Relaxed structures: Cu6GaO8

In Cu6GaO8, one Cu atom in 12 was replaced by Co, Ni or Au. All runs used one cell of 30 atoms, in which the atoms and the lattice relaxed.

Cu6GaO8 (I4/mmm), relaxed in r2SCAN:
{"group": "I4/mmm", "cell": {"a": 6.361, "c": 8.993}, "sites": [["Cu", "4c", 0, 0.5, 0], ["Cu", "8f", 0.25, 0.25, 0.25], ["Ga", "2a", 0, 0, 0], ["O", "16n", 0, 0.2779, 0.139]]}

Cu6GaO8 (I4/mmm), relaxed in PBEsol:
{"group": "I4/mmm", "cell": {"a": 6.354, "c": 8.985}, "sites": [["Cu", "4c", 0, 0.5, 0], ["Cu", "8f", 0.25, 0.25, 0.25], ["Ga", "2a", 0, 0, 0], ["O", "16n", 0, 0.2779, 0.139]]}

Cu6GaO8 (I4/mmm), relaxed in HSE06:
{"group": "I4/mmm", "cell": {"a": 6.374, "c": 9.009}, "sites": [["Cu", "4c", 0, 0.5, 0], ["Cu", "8f", 0.25, 0.25, 0.25], ["Ga", "2a", 0, 0, 0], ["O", "16n", 0, 0.2777, 0.139]]}

Cu6GaO8 (I4/mmm), relaxed in HSE12s:
{"group": "I4/mmm", "cell": {"a": 6.345, "c": 8.966}, "sites": [["Cu", "4c", 0, 0.5, 0], ["Cu", "8f", 0.25, 0.25, 0.25], ["Ga", "2a", 0, 0, 0], ["O", "16n", 0, 0.2777, 0.1391]]}

Co substituting for Cu in Cu6GaO8 (I4/mmm), 1 in 12, spin-polarized, relaxed in r2SCAN (doubtful: the cells may be in different spin or electronic states, so their differences needn't come from the stated change):
{"group": "Pmmm", "cell": {"a": 6.257, "b": 6.433, "c": 9.052}, "sites": [["Co", "1e", 0, 0.5, 0], ["Cu", "8A", 0.2504, 0.252, 0.2487], ["Cu", "1b", 0.5, 0, 0], ["Cu", "1d", 0.5, 0, 0.5], ["Cu", "1g", 0, 0.5, 0.5], ["Ga", "1a", 0, 0, 0], ["Ga", "1h", 0.5, 0.5, 0.5], ["O", "4u", 0, 0.2899, 0.1338], ["O", "4v", 0.5, 0.2171, 0.3619], ["O", "4w", 0.2689, 0, 0.139], ["O", "4x", 0.2266, 0.5, 0.3605]]}

Co substituting for Cu in Cu6GaO8 (I4/mmm), 1 in 12, spin-polarized, relaxed in PBEsol (doubtful):
{"group": "Pmmm", "cell": {"a": 6.275, "b": 6.372, "c": 9.012}, "sites": [["Co", "1e", 0, 0.5, 0], ["Cu", "8A", 0.2497, 0.2528, 0.2484], ["Cu", "1b", 0.5, 0, 0], ["Cu", "1d", 0.5, 0, 0.5], ["Cu", "1g", 0, 0.5, 0.5], ["Ga", "1a", 0, 0, 0], ["Ga", "1h", 0.5, 0.5, 0.5], ["O", "4u", 0, 0.2898, 0.1342], ["O", "4v", 0.5, 0.2192, 0.3612], ["O", "4w", 0.2712, 0, 0.139], ["O", "4x", 0.2239, 0.5, 0.3613]]}

Ni substituting for Cu in Cu6GaO8 (I4/mmm), 1 in 12, relaxed in r2SCAN:
{"group": "Pmmm", "cell": {"a": 6.302, "b": 6.377, "c": 8.993}, "sites": [["Cu", "8A", 0.25, 0.2524, 0.2482], ["Cu", "1b", 0.5, 0, 0], ["Cu", "1d", 0.5, 0, 0.5], ["Cu", "1g", 0, 0.5, 0.5], ["Ga", "1a", 0, 0, 0], ["Ga", "1h", 0.5, 0.5, 0.5], ["Ni", "1e", 0, 0.5, 0], ["O", "4u", 0, 0.2856, 0.1352], ["O", "4v", 0.5, 0.2198, 0.3608], ["O", "4w", 0.2741, 0, 0.1393], ["O", "4x", 0.2241, 0.5, 0.3609]]}

Ni substituting for Cu in Cu6GaO8 (I4/mmm), 1 in 12, relaxed in PBEsol:
{"group": "Pmmm", "cell": {"a": 6.307, "b": 6.355, "c": 8.988}, "sites": [["Cu", "8A", 0.2499, 0.2524, 0.2483], ["Cu", "1b", 0.5, 0, 0], ["Cu", "1d", 0.5, 0, 0.5], ["Cu", "1g", 0, 0.5, 0.5], ["Ga", "1a", 0, 0, 0], ["Ga", "1h", 0.5, 0.5, 0.5], ["Ni", "1e", 0, 0.5, 0], ["O", "4u", 0, 0.2856, 0.1349], ["O", "4v", 0.5, 0.2206, 0.3608], ["O", "4w", 0.2745, 0, 0.1392], ["O", "4x", 0.2233, 0.5, 0.3611]]}

Ni substituting for Cu in Cu6GaO8 (I4/mmm), 1 in 12, relaxed in HSE06:
{"group": "Pmmm", "cell": {"a": 6.303, "b": 6.417, "c": 8.982}, "sites": [["Cu", "8A", 0.2503, 0.2525, 0.2479], ["Cu", "1b", 0.5, 0, 0], ["Cu", "1d", 0.5, 0, 0.5], ["Cu", "1g", 0, 0.5, 0.5], ["Ga", "1a", 0, 0, 0], ["Ga", "1h", 0.5, 0.5, 0.5], ["Ni", "1e", 0, 0.5, 0], ["O", "4u", 0, 0.2841, 0.1355], ["O", "4v", 0.5, 0.2191, 0.3604], ["O", "4w", 0.274, 0, 0.1401], ["O", "4x", 0.2264, 0.5, 0.3601]]}

Au substituting for Cu in Cu6GaO8 (I4/mmm), 1 in 12, relaxed in r2SCAN:
{"group": "Pmmm", "cell": {"a": 6.44, "b": 6.446, "c": 8.974}, "sites": [["Au", "1b", 0.5, 0, 0], ["Cu", "8A", 0.2481, 0.254, 0.2523], ["Cu", "1d", 0.5, 0, 0.5], ["Cu", "1e", 0, 0.5, 0], ["Cu", "1g", 0, 0.5, 0.5], ["Ga", "1a", 0, 0, 0], ["Ga", "1h", 0.5, 0.5, 0.5], ["O", "4u", 0, 0.2825, 0.1398], ["O", "4v", 0.5, 0.2224, 0.3597], ["O", "4w", 0.2632, 0, 0.1442], ["O", "4x", 0.2232, 0.5, 0.3623]]}

Au substituting for Cu in Cu6GaO8 (I4/mmm), 1 in 12, relaxed in PBEsol:
{"group": "Pmmm", "cell": {"a": 6.419, "b": 6.446, "c": 8.969}, "sites": [["Au", "1e", 0, 0.5, 0], ["Cu", "8A", 0.2539, 0.2481, 0.2523], ["Cu", "1b", 0.5, 0, 0], ["Cu", "1d", 0.5, 0, 0.5], ["Cu", "1g", 0, 0.5, 0.5], ["Ga", "1a", 0, 0, 0], ["Ga", "1h", 0.5, 0.5, 0.5], ["O", "4u", 0, 0.2647, 0.1443], ["O", "4v", 0.5, 0.2223, 0.3625], ["O", "4w", 0.2812, 0, 0.1399], ["O", "4x", 0.2233, 0.5, 0.3599]]}

Au substituting for Cu in Cu6GaO8 (I4/mmm), 1 in 12, relaxed in HSE06:
{"group": "Pmmm", "cell": {"a": 6.387, "b": 6.5, "c": 9.023}, "sites": [["Au", "1e", 0, 0.5, 0], ["Cu", "8A", 0.2547, 0.2492, 0.2518], ["Cu", "1b", 0.5, 0, 0], ["Cu", "1d", 0.5, 0, 0.5], ["Cu", "1g", 0, 0.5, 0.5], ["Ga", "1a", 0, 0, 0], ["Ga", "1h", 0.5, 0.5, 0.5], ["O", "4u", 0, 0.2694, 0.1416], ["O", "4v", 0.5, 0.2198, 0.363], ["O", "4w", 0.2795, 0, 0.139], ["O", "4x", 0.2263, 0.5, 0.3595]]}
